Relaxed crystal structures

LiCu (Pm-3m), relaxed in r2SCAN:
{"group": "Pm-3m", "cell": {"a": 2.913}, "sites": [["Cu", "1a", 0, 0, 0], ["Li", "1b", 0.5, 0.5, 0.5]]}

NaCu2 (Fd-3m), relaxed in r2SCAN:
{"group": "Fd-3m", "origin": 2, "cell": {"a": 7.142}, "sites": [["Cu", "16d", 0.5, 0.5, 0.5], ["Na", "8a", 0.125, 0.125, 0.125]]}

KCu3Au2 (P6/mmm), relaxed in r2SCAN:
{"group": "P6/mmm", "cell": {"a": 5.485, "c": 4.141}, "sites": [["K", "1a", 0, 0, 0], ["Au", "2c", "1/3", "2/3", 0], ["Cu", "3g", 0.5, 0, 0.5]]}

Cs4Cu10Au5 (P4/n), relaxed in r2SCAN:
{"group": "P4/n", "origin": 2, "cell": {"a": 5.662, "c": 27.592}, "sites": [["Cu", "2c", 0.25, 0.25, 0.0336], ["Cu", "8g", 0.6506, 0.4511, 0.0326], ["Cu", "2c", 0.25, 0.25, 0.9016], ["Cu", "8g", 0.3563, 0.5449, 0.0964], ["Au", "4f", 0.25, 0.75, 0.1734], ["Cs", "2c", 0.25, 0.25, 0.2535], ["Cs", "2c", 0.25, 0.25, 0.7459], ["Au", "4f", 0.25, 0.75, 0.3351], ["Cs", "2c", 0.25, 0.25, 0.4177], ["Cs", "2c", 0.25, 0.25, 0.5823], ["Au", "2b", 0.25, 0.75, 0.5]]}

Rb14Cu30Au15 (P4/mmm), relaxed in r2SCAN:
{"group": "P4/mmm", "cell": {"a": 4.081, "c": 79.743}, "sites": [["Cu", "1a", 0, 0, 0], ["Cu", "1c", 0.5, 0.5, 0], ["Cu", "4i", 0, 0.5, 0.0172], ["Cu", "2g", 0, 0, 0.0345], ["Cu", "2h", 0.5, 0.5, 0.0345], ["Cu", "4i", 0, 0.5, 0.0518], ["Cu", "2g", 0, 0, 0.0691], ["Cu", "2h", 0.5, 0.5, 0.069], ["Cu", "4i", 0, 0.5, 0.0864], ["Cu", "2g", 0, 0, 0.1038], ["Cu", "2h", 0.5, 0.5, 0.1034], ["Cu", "4i", 0, 0.5, 0.1209], ["Au", "2g", 0, 0, 0.1404], ["Au", "2g", 0, 0, 0.1902], ["Au", "2g", 0, 0, 0.2421], ["Au", "2g", 0, 0, 0.2937], ["Au", "2g", 0, 0, 0.3453], ["Au", "2g", 0, 0, 0.3969], ["Au", "2g", 0, 0, 0.4484], ["Au", "1b", 0, 0, 0.5], ["Rb", "2h", 0.5, 0.5, 0.1655], ["Rb", "2h", 0.5, 0.5, 0.2163], ["Rb", "2h", 0.5, 0.5, 0.2679], ["Rb", "2h", 0.5, 0.5, 0.3195], ["Rb", "2h", 0.5, 0.5, 0.3711], ["Rb", "2h", 0.5, 0.5, 0.4226], ["Rb", "2h", 0.5, 0.5, 0.4742]]}

K14Cu30Au15 (P4/mmm), relaxed in r2SCAN:
{"group": "P4/mmm", "cell": {"a": 3.728, "c": 84.676}, "sites": [["Cu", "1a", 0, 0, 0], ["Cu", "1c", 0.5, 0.5, 0], ["Cu", "4i", 0, 0.5, 0.0197], ["Cu", "2g", 0, 0, 0.0394], ["Cu", "2h", 0.5, 0.5, 0.0395], ["Cu", "4i", 0, 0.5, 0.0592], ["Cu", "2g", 0, 0, 0.0789], ["Cu", "2h", 0.5, 0.5, 0.079], ["Cu", "4i", 0, 0.5, 0.0987], ["Cu", "2g", 0, 0, 0.1185], ["Cu", "2h", 0.5, 0.5, 0.1184], ["Cu", "4i", 0, 0.5, 0.1381], ["Au", "2g", 0, 0, 0.1592], ["Au", "2g", 0, 0, 0.208], ["Au", "2g", 0, 0, 0.2568], ["Au", "2g", 0, 0, 0.3055], ["Au", "2g", 0, 0, 0.3541], ["Au", "2g", 0, 0, 0.4027], ["Au", "2g", 0, 0, 0.4514], ["Au", "1b", 0, 0, 0.5], ["K", "2h", 0.5, 0.5, 0.1842], ["K", "2h", 0.5, 0.5, 0.2325], ["K", "2h", 0.5, 0.5, 0.2811], ["K", "2h", 0.5, 0.5, 0.3298], ["K", "2h", 0.5, 0.5, 0.3784], ["K", "2h", 0.5, 0.5, 0.4271], ["K", "2h", 0.5, 0.5, 0.4757]]}

K14Cu30Au15 (P4/mmm), relaxed in PBEsol:
{"group": "P4/mmm", "cell": {"a": 3.649, "c": 85.533}, "sites": [["Cu", "1a", 0, 0, 0], ["Cu", "1c", 0.5, 0.5, 0], ["Cu", "4i", 0, 0.5, 0.0201], ["Cu", "2g", 0, 0, 0.0401], ["Cu", "2h", 0.5, 0.5, 0.0402], ["Cu", "4i", 0, 0.5, 0.0602], ["Cu", "2g", 0, 0, 0.0803], ["Cu", "2h", 0.5, 0.5, 0.0803], ["Cu", "4i", 0, 0.5, 0.1004], ["Cu", "2g", 0, 0, 0.1206], ["Cu", "2h", 0.5, 0.5, 0.1205], ["Cu", "4i", 0, 0.5, 0.1405], ["Au", "2g", 0, 0, 0.1617], ["Au", "2g", 0, 0, 0.2104], ["Au", "2g", 0, 0, 0.2588], ["Au", "2g", 0, 0, 0.307], ["Au", "2g", 0, 0, 0.3553], ["Au", "2g", 0, 0, 0.4035], ["Au", "2g", 0, 0, 0.4518], ["Au", "1b", 0, 0, 0.5], ["K", "2h", 0.5, 0.5, 0.1867], ["K", "2h", 0.5, 0.5, 0.2347], ["K", "2h", 0.5, 0.5, 0.2829], ["K", "2h", 0.5, 0.5, 0.3312], ["K", "2h", 0.5, 0.5, 0.3794], ["K", "2h", 0.5, 0.5, 0.4276], ["K", "2h", 0.5, 0.5, 0.4759]]}

K8Na6Cu30Au15 (P4/mmm), relaxed in r2SCAN:
{"group": "P4/mmm", "cell": {"a": 3.627, "c": 82.033}, "sites": [["Cu", "1a", 0, 0, 0], ["Cu", "1c", 0.5, 0.5, 0], ["Cu", "4i", 0, 0.5, 0.0214], ["Cu", "2g", 0, 0, 0.0427], ["Cu", "2h", 0.5, 0.5, 0.0427], ["Cu", "4i", 0, 0.5, 0.064], ["Cu", "2g", 0, 0, 0.0853], ["Cu", "2h", 0.5, 0.5, 0.0854], ["Cu", "4i", 0, 0.5, 0.1067], ["Cu", "2g", 0, 0, 0.1282], ["Cu", "2h", 0.5, 0.5, 0.1281], ["Cu", "4i", 0, 0.5, 0.1494], ["Au", "2g", 0, 0, 0.1719], ["Au", "2g", 0, 0, 0.2259], ["Au", "2g", 0, 0, 0.2632], ["Au", "2g", 0, 0, 0.3178], ["Au", "2g", 0, 0, 0.3552], ["Au", "2g", 0, 0, 0.4097], ["Au", "2g", 0, 0, 0.4469], ["Au", "1b", 0, 0, 0.5], ["K", "2h", 0.5, 0.5, 0.199], ["Na", "2h", 0.5, 0.5, 0.2447], ["K", "2h", 0.5, 0.5, 0.2905], ["Na", "2h", 0.5, 0.5, 0.3365], ["K", "2h", 0.5, 0.5, 0.3824], ["Na", "2h", 0.5, 0.5, 0.4283], ["K", "2h", 0.5, 0.5, 0.4742]]}

Rb7Na6Cu30Au14 (P4/mmm), relaxed in r2SCAN:
{"group": "P4/mmm", "cell": {"a": 3.66, "c": 79.425}, "sites": [["Cu", "1a", 0, 0, 0], ["Cu", "1c", 0.5, 0.5, 0], ["Cu", "4i", 0, 0.5, 0.0217], ["Cu", "2g", 0, 0, 0.0434], ["Cu", "2h", 0.5, 0.5, 0.0435], ["Cu", "4i", 0, 0.5, 0.0651], ["Cu", "2g", 0, 0, 0.0868], ["Cu", "2h", 0.5, 0.5, 0.0869], ["Cu", "4i", 0, 0.5, 0.1085], ["Cu", "2g", 0, 0, 0.1304], ["Cu", "2h", 0.5, 0.5, 0.1303], ["Cu", "4i", 0, 0.5, 0.152], ["Au", "2g", 0, 0, 0.175], ["Au", "2g", 0, 0, 0.2351], ["Au", "2g", 0, 0, 0.2732], ["Au", "2g", 0, 0, 0.3335], ["Au", "2g", 0, 0, 0.3716], ["Au", "2g", 0, 0, 0.4318], ["Au", "2g", 0, 0, 0.4699], ["Rb", "2h", 0.5, 0.5, 0.2054], ["Na", "2h", 0.5, 0.5, 0.2543], ["Rb", "2h", 0.5, 0.5, 0.3033], ["Na", "2h", 0.5, 0.5, 0.3525], ["Rb", "2h", 0.5, 0.5, 0.4017], ["Na", "2h", 0.5, 0.5, 0.4508], ["Rb", "1d", 0.5, 0.5, 0.5]]}
